Relaxed structures: 4H SiC(10-10) on Pnma SrCaSn(100)

3 cells of SiC(10-10) on 2 of SrCaSn(100), with [1-210] along [001]; the film is strained by +4.2% and +2.2% in the plane and −1.1% along its normal. The learned potential PET-MAD placed the film on the substrate, for up to three pairs of terminations. DFT then relaxed up to 6 Å on each side of the interface, with the rest of the substrate held and the rest of the film rigid, and the same atoms of each slab alone.

The interface (84 C, 24 Ca, 84 Si, 24 Sn and 24 Sr atoms), relaxed in r2SCAN+rVV10:
240
Lattice="0 9.6068 0 -10.2823 0 0 0 0 57.6" pbc="T T F"
Sr -8.998 7.885 7.192
Sr -3.857 7.885 7.192
Ca -9.001 3.959 7.827
Ca -3.86 3.959 7.827
Sn -6.426 5.95 8.446
Sn -1.285 5.95 8.446
Sn -8.998 1.097 9.038
Sn -3.856 1.097 9.038
Ca -6.425 9.056 9.683
Ca -1.284 9.056 9.683
Sr -6.425 3.086 10.652
Sr -1.284 3.086 10.652
Sr -8.994 6.578 11.082
Sr -3.853 6.578 11.082
Ca -8.998 0.694 12.192
Ca -3.857 0.694 12.192
Sn -6.426 8.554 12.893
Sn -1.285 8.554 12.893
Sn -8.997 3.751 13.127
Sn -3.856 3.751 13.127
Ca -6.426 5.484 13.859
Ca -1.285 5.484 13.859
Sr -6.426 1.752 14.932
Sr -1.285 1.752 14.932
Sr -8.997 7.855 15.296
Sr -3.856 7.855 15.296
Ca -8.997 4.123 16.369
Ca -3.856 4.123 16.369
Sn -6.426 5.856 17.102
Sn -1.285 5.856 17.102
Sn -8.997 1.053 17.335
Sn -3.856 1.053 17.335
Ca -6.426 8.927 18.068
Ca -1.285 8.927 18.068
Sr -6.426 3.052 19.141
Sr -1.285 3.052 19.141
Sr -8.997 6.555 19.505
Sr -3.856 6.555 19.505
Ca -8.997 0.68 20.578
Ca -3.856 0.68 20.578
Sn -6.426 8.554 21.31
Sn -1.285 8.554 21.31
Sn -8.997 3.751 21.544
Sn -3.856 3.751 21.544
Ca -6.426 5.484 22.277
Ca -1.285 5.484 22.277
Sr -6.426 1.752 23.349
Sr -1.285 1.752 23.349
Sr -8.997 7.855 23.713
Sr -3.856 7.855 23.713
Ca -8.997 4.123 24.786
Ca -3.856 4.123 24.786
Sn -6.426 5.856 25.519
Sn -1.285 5.856 25.519
Sn -8.997 1.053 25.752
Sn -3.856 1.053 25.752
Ca -1.115 8.841 26.546
Ca -6.51 8.864 26.577
Sr -1.323 2.962 27.246
Sr -6.652 2.903 27.555
Sr -3.895 6.461 27.897
Sr -8.634 6.407 28.713
Ca -3.668 0.652 28.881
Sn -4.089 3.648 29.262
Sn -6.136 8.41 29.761
Sn -1.012 8.294 30.525
Ca -8.605 0.485 30.806
Sr -1.471 3.8 30.888
Sn -8.434 3.778 31.088
Sr -5.433 1.972 31.791
Ca -5.302 5.38 31.781
Ca -3.911 8.426 31.916
C -1.622 2.121 33.036
Si -10.116 8.464 32.977
C -1.667 8.453 32.963
Si -10.09 2.143 33.078
Si -10.044 5.218 33.056
C -1.586 5.24 33.056
Si -7.421 0.479 33.647
C -9.364 0.469 33.712
C -9.341 6.88 33.732
C -4.204 0.476 33.772
Si -2.313 0.542 33.754
Si -7.51 3.678 33.814
C -4.237 3.688 33.784
Si -2.338 3.682 33.823
C -4.209 6.846 33.761
Si -2.303 6.791 33.771
Si -7.477 6.911 33.894
C -9.378 3.675 33.959
C -6.778 2.086 34.581
Si -4.813 2.084 34.649
C -6.782 5.293 34.572
Si -4.808 5.266 34.644
C -6.788 8.49 34.589
Si -4.837 8.476 34.626
Si -10.038 0.468 35.554
C -1.662 0.461 35.579
C -1.689 3.672 35.641
Si -10.042 6.874 35.581
C -1.666 6.883 35.59
Si -10.062 3.67 35.665
C -9.369 2.051 36.438
Si -7.445 2.069 36.376
C -4.23 2.066 36.447
C -9.369 5.289 36.445
Si -7.45 5.276 36.415
C -4.236 5.28 36.447
C -9.368 8.475 36.407
Si -7.45 8.487 36.4
C -4.234 8.471 36.432
Si -2.308 8.478 36.437
Si -2.31 2.067 36.451
Si -2.314 5.273 36.455
C -6.806 0.474 37.254
Si -4.87 0.466 37.28
C -6.808 3.671 37.255
Si -4.869 3.672 37.285
C -6.81 6.879 37.257
Si -4.871 6.877 37.284
Si -10.021 2.063 38.214
C -1.67 2.064 38.23
Si -10.021 5.265 38.214
C -1.67 5.266 38.23
Si -10.021 8.467 38.214
C -1.67 8.469 38.23
C -9.374 0.462 39.069
Si -7.449 0.46 39.052
C -4.233 0.461 39.067
Si -2.308 0.462 39.085
C -9.374 3.664 39.069
Si -7.449 3.663 39.052
C -4.233 3.664 39.067
Si -2.308 3.664 39.085
C -9.374 6.866 39.069
Si -7.449 6.865 39.052
C -4.233 6.866 39.067
Si -2.308 6.866 39.085
C -6.81 2.063 39.907
Si -4.879 2.063 39.923
C -6.81 5.265 39.907
Si -4.879 5.265 39.923
C -6.81 8.467 39.907
Si -4.879 8.467 39.923
Si -10.021 0.462 40.846
Si -10.021 3.664 40.846
Si -10.021 6.866 40.846
C -1.67 0.463 40.862
C -1.67 3.665 40.862
C -1.67 6.867 40.862
C -9.374 2.063 41.702
Si -7.449 2.061 41.685
C -4.233 2.062 41.7
Si -2.308 2.063 41.718
C -9.374 5.265 41.702
Si -7.449 5.264 41.685
C -4.233 5.265 41.7
Si -2.308 5.265 41.718
C -9.374 8.467 41.702
Si -7.449 8.466 41.685
C -4.233 8.467 41.7
Si -2.308 8.468 41.718
C -6.81 0.462 42.54
C -6.81 3.664 42.54
C -6.81 6.866 42.54
Si -4.879 0.462 42.556
Si -4.879 3.664 42.556
Si -4.879 6.866 42.556
Si -10.021 2.063 43.479
C -1.67 2.064 43.495
Si -10.021 5.265 43.479
C -1.67 5.266 43.495
Si -10.021 8.467 43.479
C -1.67 8.469 43.495
C -9.374 0.462 44.334
Si -7.449 0.46 44.318
C -4.233 0.461 44.333
C -9.374 3.664 44.334
Si -7.449 3.663 44.318
C -4.233 3.664 44.333
C -9.374 6.866 44.334
Si -7.449 6.865 44.318
C -4.233 6.866 44.333
Si -2.308 0.462 44.35
Si -2.308 3.664 44.35
Si -2.308 6.866 44.35
C -6.81 2.063 45.173
Si -4.879 2.063 45.189
C -6.81 5.265 45.173
Si -4.879 5.265 45.189
C -6.81 8.467 45.173
Si -4.879 8.467 45.189
Si -9.987 0.462 46.126
C -1.661 0.462 46.141
Si -9.987 3.664 46.126
C -1.661 3.665 46.141
Si -9.987 6.867 46.126
C -1.661 6.867 46.141
C -9.373 2.063 46.957
Si -7.45 2.065 46.954
C -4.21 2.063 46.994
Si -2.295 2.064 46.952
C -9.373 5.265 46.957
Si -7.45 5.267 46.954
C -4.21 5.265 46.994
Si -2.295 5.266 46.952
C -9.373 8.467 46.957
Si -7.45 8.469 46.954
C -4.21 8.467 46.994
Si -2.295 8.468 46.952
C -6.799 0.464 47.774
Si -4.928 0.462 47.777
C -6.799 3.666 47.774
Si -4.928 3.665 47.777
C -6.799 6.869 47.774
Si -4.928 6.867 47.777
Si -9.931 2.067 48.829
C -1.632 2.063 48.792
Si -9.931 5.269 48.829
C -1.632 5.266 48.792
Si -9.931 8.472 48.829
C -1.632 8.468 48.792
Si -2.316 0.462 49.427
Si -2.316 3.664 49.427
Si -2.316 6.867 49.427
C -9.311 0.466 49.475
C -9.311 3.668 49.475
C -9.311 6.871 49.475
Si -7.488 0.465 49.661
C -4.138 0.463 49.703
Si -7.488 3.668 49.661
C -4.138 3.665 49.703
Si -7.488 6.87 49.661
C -4.138 6.867 49.703
C -6.712 2.067 50.227
Si -4.994 2.063 50.226
C -6.712 5.269 50.227
Si -4.994 5.266 50.226
C -6.712 8.471 50.227
Si -4.994 8.468 50.226

The strained slab of 4H SiC(10-10) alone (84 C and 84 Si atoms), relaxed in r2SCAN+rVV10:
168
Lattice="0 9.6068 0 -10.2823 0 0 0 0 30.24" pbc="T T F"
Si -10.186 1.95 6.569
C -1.632 1.953 6.569
Si -10.184 5.154 6.57
C -1.631 5.155 6.569
Si -10.187 8.357 6.57
C -1.633 8.359 6.57
C -9.326 0.35 7.121
Si -2.419 0.353 7.149
C -9.328 3.551 7.12
Si -2.418 3.554 7.149
C -9.327 6.756 7.12
Si -2.417 6.756 7.148
C -4.276 0.351 7.283
C -4.275 3.555 7.285
C -4.274 6.757 7.282
Si -7.468 0.346 7.362
Si -7.469 3.548 7.363
Si -7.468 6.749 7.362
C -6.821 1.947 8.046
Si -4.861 1.952 7.996
C -6.819 5.148 8.045
Si -4.86 5.156 7.998
C -6.821 8.35 8.043
Si -4.861 8.357 7.998
Si -10.125 0.349 9.007
C -1.735 0.348 9.019
C -1.734 3.55 9.019
Si -10.124 3.551 9.007
Si -10.122 6.755 9.007
C -1.733 6.754 9.019
C -9.424 1.95 9.828
C -9.425 5.152 9.828
C -9.422 8.356 9.829
Si -7.507 1.947 9.862
C -4.298 1.949 9.854
Si -2.377 1.949 9.86
Si -7.508 5.15 9.86
C -4.295 5.149 9.856
Si -2.374 5.152 9.859
Si -7.506 8.352 9.86
C -4.298 8.351 9.857
Si -2.377 8.354 9.86
C -6.862 0.345 10.688
Si -4.911 0.347 10.692
C -6.864 3.549 10.687
Si -4.913 3.55 10.693
Si -4.913 6.75 10.693
C -6.864 6.75 10.687
Si -10.082 1.95 11.633
C -1.731 1.951 11.649
Si -10.082 5.152 11.633
C -1.731 5.154 11.649
Si -10.082 8.354 11.633
C -1.731 8.356 11.649
C -9.436 0.349 12.488
Si -7.511 0.347 12.472
C -4.295 0.349 12.487
Si -2.37 0.349 12.504
Si -7.511 3.55 12.472
C -9.436 3.551 12.488
C -4.295 3.551 12.487
Si -2.37 3.551 12.504
C -9.436 6.754 12.488
Si -7.511 6.752 12.472
C -4.295 6.753 12.487
Si -2.37 6.754 12.504
Si -4.941 1.95 13.342
C -6.872 1.95 13.326
C -6.872 5.152 13.326
Si -4.941 5.152 13.342
C -6.872 8.355 13.326
Si -4.941 8.354 13.342
Si -10.082 0.349 14.266
C -1.731 0.35 14.282
Si -10.082 3.551 14.266
C -1.731 3.553 14.282
Si -10.082 6.753 14.266
C -1.731 6.755 14.282
Si -7.511 1.949 15.104
C -4.295 1.95 15.119
C -9.436 1.95 15.121
Si -2.37 1.95 15.137
C -9.436 5.153 15.121
Si -7.511 5.151 15.104
C -4.295 5.152 15.119
Si -2.37 5.153 15.137
C -9.436 8.355 15.121
Si -7.511 8.353 15.104
C -4.295 8.354 15.119
Si -2.37 8.355 15.137
C -6.872 0.349 15.959
Si -4.941 0.349 15.975
C -6.872 3.551 15.959
Si -4.941 3.551 15.975
C -6.872 6.753 15.959
Si -4.941 6.753 15.975
Si -10.082 1.95 16.898
C -1.731 1.951 16.914
Si -10.082 5.152 16.898
C -1.731 5.154 16.914
Si -10.082 8.354 16.898
C -1.731 8.356 16.914
Si -7.511 0.347 17.737
Si -7.511 3.55 17.737
Si -7.511 6.752 17.737
C -9.436 0.349 17.754
C -4.295 0.349 17.752
Si -2.37 0.349 17.77
C -9.436 3.551 17.754
C -4.295 3.551 17.752
Si -2.37 3.551 17.77
C -9.436 6.754 17.754
C -4.295 6.753 17.752
Si -2.37 6.754 17.77
Si -4.941 1.95 18.608
C -6.872 1.95 18.592
C -6.872 5.152 18.592
Si -4.941 5.152 18.608
C -6.872 8.355 18.592
Si -4.941 8.354 18.608
Si -10.049 0.349 19.545
Si -10.049 3.552 19.545
Si -10.049 6.754 19.545
C -1.723 0.35 19.56
C -1.723 3.552 19.56
C -1.723 6.754 19.56
C -9.434 1.95 20.376
Si -7.512 1.952 20.373
C -4.272 1.95 20.413
Si -2.356 1.951 20.371
C -9.434 5.152 20.376
Si -7.512 5.154 20.373
C -4.272 5.152 20.413
Si -2.356 5.153 20.371
C -9.434 8.355 20.376
Si -7.512 8.357 20.373
C -4.272 8.355 20.413
Si -2.356 8.356 20.371
Si -4.99 0.35 21.196
C -6.861 0.351 21.193
C -6.861 3.554 21.193
Si -4.99 3.552 21.196
C -6.861 6.756 21.193
Si -4.99 6.754 21.196
Si -9.993 1.954 22.248
C -1.694 1.951 22.211
Si -9.993 5.157 22.248
C -1.694 5.153 22.211
Si -9.993 8.359 22.248
C -1.694 8.355 22.211
Si -2.377 0.349 22.846
Si -2.377 3.552 22.846
Si -2.377 6.754 22.846
C -9.372 0.353 22.895
C -9.372 3.556 22.895
C -9.372 6.758 22.895
Si -7.55 0.353 23.08
C -4.199 0.35 23.122
Si -7.55 3.555 23.08
C -4.199 3.553 23.122
Si -7.55 6.757 23.08
C -4.199 6.755 23.122
C -6.774 1.954 23.646
Si -5.056 1.951 23.645
C -6.774 5.156 23.646
Si -5.056 5.153 23.645
C -6.774 8.359 23.646
Si -5.056 8.355 23.645
